Relaxed structures: Pbcn W2C(010) on P6/mmm AlB2(0001)

2 cells of W2C(010) on 6 of AlB2(0001), with [001] along [1-100]; the film is strained by −0.4% and −4.7% in the plane and +2.8% along its normal. The learned potential PET-MAD placed the film on the substrate, for up to three pairs of terminations. DFT then relaxed up to 6 Å on each side of the interface, with the rest of the substrate held and the rest of the film rigid, and the same atoms of each slab alone.

The interface (24 Al, 48 B, 16 C and 32 W atoms), relaxed in r2SCAN+rVV10:
120
Lattice="0 5.1759 0 -8.965 0 0 0 0 38.4" pbc="T T F"
B -7.457 0.874 6.955
B -4.469 0.874 6.955
B -1.481 0.874 6.955
B -8.952 1.737 6.954
B -5.964 1.737 6.954
B -2.975 1.737 6.954
B -8.952 3.462 6.955
B -5.963 3.462 6.955
B -2.975 3.462 6.955
B -7.458 4.325 6.954
B -4.47 4.325 6.954
B -1.481 4.325 6.954
Al -8.953 0.01 8.46
Al -5.965 0.01 8.46
Al -2.977 0.01 8.46
Al -7.459 2.598 8.46
Al -4.471 2.598 8.46
Al -1.482 2.598 8.46
B -7.462 0.863 10.204
B -4.474 0.863 10.204
B -1.485 0.863 10.204
B -8.957 1.726 10.204
B -5.968 1.726 10.204
B -2.98 1.726 10.204
B -8.956 3.451 10.204
B -5.968 3.451 10.204
B -2.98 3.451 10.204
B -7.463 4.314 10.204
B -4.474 4.314 10.204
B -1.486 4.314 10.204
Al -5.977 0 11.803
Al -2.988 0 11.803
Al 0 0 11.803
Al -7.471 2.588 11.803
Al -4.482 2.588 11.803
Al -1.494 2.588 11.803
B -7.471 0.863 13.436
B -4.482 0.863 13.436
B -1.494 0.863 13.436
B -5.977 1.725 13.436
B -2.988 1.725 13.436
B 0 1.725 13.436
B -5.977 3.451 13.436
B -2.988 3.451 13.436
B 0 3.451 13.436
B -7.471 4.313 13.436
B -4.482 4.313 13.436
B -1.494 4.313 13.436
Al -5.972 0.004 15.059
Al -0.009 0.009 15.075
Al -7.472 2.597 15.125
Al -4.476 2.591 15.123
Al -1.489 2.593 15.102
Al -2.977 5.174 15.079
B -4.482 0.879 16.609
B -1.48 0.86 16.641
B -7.459 4.316 16.607
B -1.498 4.334 16.649
B -7.482 0.878 16.656
B -5.987 1.747 16.675
B -0.004 1.717 16.682
B -2.973 1.751 16.699
B 0.001 3.444 16.725
B -5.96 3.451 16.663
B -2.971 3.47 16.672
B -4.458 4.307 16.681
Al -5.963 0.013 18.112
Al -3.179 0.36 18.386
Al -1.466 2.625 18.384
Al -8.77 4.954 18.366
Al -7.464 2.157 19.122
Al -4.326 3.138 19.132
C -5.912 2.664 20.378
C -1.425 2.671 20.41
W -4.883 0.879 20.466
W -6.954 4.441 20.47
W -0.409 0.96 20.559
W -2.438 4.385 20.554
C -8.141 0.066 22.008
C -3.681 0.093 22.002
W -4.811 3.513 22.047
W -7.006 1.82 22.051
W -2.532 1.815 22.079
W -0.327 3.523 22.084
W -4.828 0.946 23.555
W -0.343 0.948 23.563
C -8.141 2.662 23.591
C -3.683 2.671 23.59
W -6.995 4.388 23.558
W -2.515 4.387 23.561
W -2.574 1.794 25.146
W -0.283 3.542 25.149
C -5.91 0.079 25.157
C -1.429 0.079 25.154
W -7.054 1.793 25.151
W -4.767 3.542 25.152
W -4.763 0.944 26.696
W -0.28 0.944 26.696
C -5.911 2.668 26.669
C -1.428 2.668 26.669
W -7.061 4.389 26.694
W -2.578 4.389 26.694
W -7.008 1.803 28.248
W -2.525 1.803 28.248
W -4.815 3.533 28.247
W -0.332 3.533 28.247
C -8.152 0.081 28.261
C -3.67 0.081 28.261
W -4.817 0.948 29.806
W -0.335 0.948 29.806
C -8.153 2.667 29.806
C -3.671 2.667 29.806
W -7.005 4.383 29.805
W -2.523 4.383 29.805
W -6.88 1.785 31.226
W -2.398 1.785 31.226
W -4.946 3.546 31.224
W -0.464 3.546 31.224
C -5.911 0.08 31.517
C -1.429 0.08 31.517

The strained slab of Pbcn W2C(010) alone (16 C and 32 W atoms), relaxed in r2SCAN+rVV10:
48
Lattice="0 5.1759 0 -8.965 0 0 0 0 25.6" pbc="T T F"
C -5.889 2.675 7.161
C -1.407 2.675 7.161
W -4.94 0.955 7.476
W -0.457 0.955 7.476
W -6.839 4.396 7.476
W -2.356 4.396 7.476
C -8.13 0.087 8.877
C -3.648 0.087 8.877
W -6.962 1.792 8.94
W -2.48 1.792 8.94
W -4.816 3.558 8.94
W -0.334 3.558 8.94
W -4.801 0.955 10.444
W -0.318 0.955 10.444
W -6.977 4.396 10.444
W -2.495 4.396 10.444
C -8.13 2.675 10.453
C -3.648 2.675 10.453
C -5.889 0.087 12.044
C -1.407 0.087 12.044
W -7.036 1.806 12.033
W -2.554 1.806 12.033
W -4.742 3.545 12.033
W -0.259 3.545 12.033
W -4.741 0.952 13.58
W -0.258 0.952 13.58
C -5.889 2.676 13.554
C -1.406 2.676 13.554
W -7.038 4.398 13.578
W -2.556 4.398 13.578
C -8.13 0.089 15.146
C -3.647 0.089 15.146
W -6.986 1.811 15.133
W -2.503 1.811 15.133
W -4.793 3.542 15.131
W -0.31 3.542 15.131
W -4.795 0.956 16.69
W -0.312 0.956 16.69
C -8.131 2.675 16.69
C -3.649 2.675 16.69
W -6.983 4.392 16.689
W -2.501 4.392 16.689
W -6.858 1.793 18.111
W -2.376 1.793 18.111
W -4.924 3.555 18.109
W -0.441 3.555 18.109
C -5.889 0.088 18.402
C -1.406 0.088 18.402

The interface (24 Al, 48 B, 16 C and 32 W atoms), relaxed in r2SCAN+rVV10:
120
Lattice="0 5.1759 0 -8.965 0 0 0 0 38.4" pbc="T T F"
Al -8.96 0.009 7.015
Al -5.972 0.009 7.015
Al -2.984 0.009 7.015
Al -7.466 2.597 7.015
Al -4.478 2.597 7.015
Al -1.49 2.597 7.015
B -7.464 0.866 8.797
B -4.476 0.866 8.797
B -1.488 0.866 8.797
B -8.96 1.729 8.797
B -5.972 1.729 8.797
B -2.983 1.729 8.797
B -8.958 3.454 8.797
B -5.97 3.454 8.797
B -2.982 3.454 8.797
B -7.466 4.317 8.797
B -4.478 4.317 8.797
B -1.489 4.317 8.797
Al -5.978 0.004 10.386
Al -2.99 0.004 10.386
Al -0.001 0.004 10.386
Al -7.472 2.592 10.386
Al -4.484 2.592 10.386
Al -1.496 2.592 10.386
B -7.471 0.863 12.011
B -4.482 0.863 12.011
B -1.494 0.863 12.011
B -5.977 1.725 12.011
B -2.988 1.725 12.011
B 0 1.725 12.011
B -5.977 3.451 12.011
B -2.988 3.451 12.011
B 0 3.451 12.011
B -7.471 4.313 12.011
B -4.482 4.313 12.011
B -1.494 4.313 12.011
Al -5.977 0 13.644
Al -2.988 0 13.644
Al 0 0 13.644
Al -7.471 2.588 13.644
Al -4.482 2.588 13.644
Al -1.494 2.588 13.644
B -4.488 0.874 15.247
B -5.977 1.724 15.241
B -2.985 3.455 15.233
B -7.471 4.311 15.238
B -7.474 0.862 15.26
B -1.498 0.866 15.255
B -2.991 1.732 15.262
B -0.004 1.72 15.254
B 0 3.45 15.285
B -5.979 3.452 15.287
B -4.48 4.32 15.285
B -1.499 4.314 15.28
Al -5.993 0.04 16.929
Al -7.486 2.579 16.907
Al -1.523 2.616 16.944
Al -4.457 2.605 16.95
Al -3.058 5.132 16.976
Al -8.931 5.158 16.953
B -1.509 0.827 18.232
B -6.023 3.482 18.342
B -0.062 1.704 18.445
B -5.992 1.784 18.373
B -2.983 3.434 18.428
B -7.482 0.904 18.518
B -4.497 0.906 18.499
B -2.942 1.696 18.48
B -0.003 3.461 18.548
B -7.439 4.334 18.479
B -1.517 4.34 18.586
B -4.528 4.289 18.711
C -0.537 4.066 20.124
W -5.952 0.553 20.326
W -1.422 0.691 20.386
W -3.85 2.342 20.379
W -8.322 2.415 20.434
C -4.845 4.075 20.395
C -7.099 1.476 21.866
C -2.651 1.515 21.861
W -1.488 3.231 21.928
W -8.287 4.957 21.907
W -5.969 3.203 21.971
W -3.788 4.968 22.008
W -5.981 0.621 23.426
W -8.284 2.354 23.43
W -3.787 2.372 23.446
C -7.147 4.085 23.45
W -1.495 0.647 23.456
C -2.628 4.09 23.47
C -4.893 1.497 25.028
C -0.397 1.501 25.036
W -6.035 3.211 25.021
W -1.544 3.211 25.03
W -8.228 4.959 25.023
W -3.74 4.964 25.03
C -4.885 4.086 26.545
C -0.403 4.086 26.545
W -6.035 0.632 26.57
W -1.552 0.632 26.57
W -8.22 2.362 26.572
W -3.737 2.362 26.572
C -7.126 1.499 28.137
C -2.644 1.499 28.137
W -5.982 3.221 28.124
W -1.5 3.221 28.124
W -8.272 4.952 28.122
W -3.789 4.952 28.122
W -5.98 0.626 29.681
W -1.497 0.626 29.681
W -8.274 2.366 29.681
W -3.791 2.366 29.681
C -7.128 4.085 29.682
C -2.645 4.085 29.682
W -5.855 3.203 31.102
W -1.372 3.203 31.102
W -8.403 4.965 31.1
W -3.92 4.965 31.1
C -4.885 1.498 31.393
C -0.403 1.498 31.393

The interface (24 Al, 48 B, 16 C and 32 W atoms), relaxed in r2SCAN+rVV10:
120
Lattice="0 5.1759 0 -8.965 0 0 0 0 38.4" pbc="T T F"
B -7.457 0.874 6.986
B -4.469 0.874 6.986
B -1.481 0.874 6.986
B -8.952 1.737 6.985
B -5.964 1.737 6.985
B -2.975 1.737 6.985
B -8.952 3.462 6.986
B -5.963 3.462 6.986
B -2.975 3.462 6.986
B -7.458 4.325 6.985
B -4.47 4.325 6.985
B -1.481 4.325 6.985
Al -8.953 0.01 8.49
Al -5.965 0.01 8.49
Al -2.977 0.01 8.49
Al -7.459 2.598 8.49
Al -4.471 2.598 8.49
Al -1.482 2.598 8.49
B -7.462 0.863 10.234
B -4.474 0.863 10.234
B -1.485 0.863 10.234
B -8.957 1.726 10.235
B -5.968 1.726 10.235
B -2.98 1.726 10.235
B -8.956 3.451 10.234
B -5.968 3.451 10.234
B -2.98 3.451 10.234
B -7.463 4.314 10.235
B -4.474 4.314 10.235
B -1.486 4.314 10.235
Al -5.977 0 11.834
Al -2.988 0 11.834
Al 0 0 11.834
Al -7.471 2.588 11.834
Al -4.482 2.588 11.834
Al -1.494 2.588 11.834
B -7.471 0.863 13.466
B -4.482 0.863 13.466
B -1.494 0.863 13.466
B -5.977 1.725 13.466
B -2.988 1.725 13.466
B 0 1.725 13.466
B -5.977 3.451 13.466
B -2.988 3.451 13.466
B 0 3.451 13.466
B -7.471 4.313 13.466
B -4.482 4.313 13.466
B -1.494 4.313 13.466
Al -4.466 2.587 15.121
Al -1.464 2.59 15.12
Al -8.934 5.17 15.108
Al -5.967 5.169 15.116
Al -2.969 5.173 15.089
Al -7.438 2.585 15.172
B -7.44 0.867 16.68
B -4.433 0.852 16.665
B -1.476 0.863 16.691
B -8.941 1.743 16.731
B -2.957 1.711 16.679
B -5.936 3.449 16.739
B -8.933 3.46 16.705
B -4.449 4.316 16.656
B -1.452 4.322 16.678
B -5.931 1.731 16.766
B -2.946 3.436 16.791
B -7.435 4.298 16.781
Al -5.987 0.108 18.334
Al -8.932 0.19 18.311
Al -3.017 5.09 18.347
Al -4.431 2.561 18.441
Al -1.37 2.664 18.451
Al -7.594 3.202 19.099
C -6.295 2.479 20.416
C -1.883 2.617 20.427
W -5.115 4.13 20.549
W -7.528 0.866 20.552
W -3.101 1.044 20.6
W -0.696 4.23 20.571
C -1.895 0.026 21.949
C -6.327 5.123 21.946
W -5.222 1.674 22.074
W -0.732 1.711 22.05
W -7.475 3.415 22.055
W -3.006 3.487 22.071
W -7.449 0.836 23.589
W -2.951 0.859 23.625
C -8.593 2.572 23.613
C -4.107 2.577 23.623
W -5.266 4.292 23.617
W -0.771 4.306 23.592
W -5.263 1.707 25.145
W -0.778 1.708 25.134
W -7.437 3.438 25.136
W -2.957 3.441 25.147
C -8.591 5.16 25.127
C -4.111 5.162 25.133
W -7.504 0.845 26.718
W -3.021 0.845 26.718
C -6.35 2.574 26.723
C -1.868 2.574 26.723
W -5.197 4.3 26.718
W -0.714 4.3 26.718
W -5.202 1.725 28.243
W -0.72 1.725 28.243
W -7.502 3.42 28.244
W -3.019 3.42 28.244
C -6.348 5.159 28.248
C -1.866 5.159 28.248
W -7.398 0.863 29.866
W -2.915 0.863 29.866
C -8.593 2.57 29.861
C -4.111 2.57 29.861
W -5.307 4.279 29.872
W -0.824 4.279 29.872
W -5.304 1.576 31.168
W -0.821 1.576 31.168
W -7.406 3.566 31.172
W -2.923 3.566 31.172
C -8.589 5.163 31.531
C -4.107 5.163 31.531

The strained slab of Pbcn W2C(010) alone (16 C and 32 W atoms), relaxed in r2SCAN+rVV10:
48
Lattice="0 5.1759 0 -8.965 0 0 0 0 25.6" pbc="T T F"
C -6.04 2.55 7.218
C -1.558 2.55 7.219
W -7.235 0.962 7.575
W -2.753 0.962 7.575
W -4.844 4.137 7.575
W -0.361 4.136 7.575
W -4.858 1.677 8.867
W -0.375 1.677 8.866
W -7.221 3.422 8.867
W -2.739 3.422 8.867
C -6.04 5.138 8.853
C -1.557 5.137 8.853
W -7.114 0.805 10.489
W -2.631 0.806 10.489
C -8.281 2.55 10.466
C -3.798 2.55 10.466
W -4.965 4.294 10.489
W -0.482 4.293 10.489
W -4.942 1.7 12.026
W -0.46 1.7 12.026
W -7.136 3.399 12.026
W -2.654 3.399 12.026
C -8.281 5.137 11.998
C -3.798 5.138 11.998
W -7.193 0.822 13.59
W -2.71 0.822 13.59
C -6.039 2.551 13.596
C -1.557 2.551 13.596
W -4.886 4.277 13.591
W -0.403 4.277 13.591
W -4.891 1.702 15.116
W -0.409 1.702 15.116
W -7.191 3.397 15.116
W -2.708 3.397 15.116
C -6.037 5.136 15.12
C -1.555 5.136 15.12
W -7.087 0.839 16.738
W -2.604 0.839 16.738
C -8.282 2.547 16.733
C -3.8 2.547 16.733
W -4.996 4.255 16.744
W -0.513 4.255 16.744
W -4.993 1.553 18.04
W -0.51 1.553 18.04
W -7.095 3.543 18.044
W -2.612 3.543 18.044
C -8.278 5.14 18.403
C -3.796 5.14 18.403
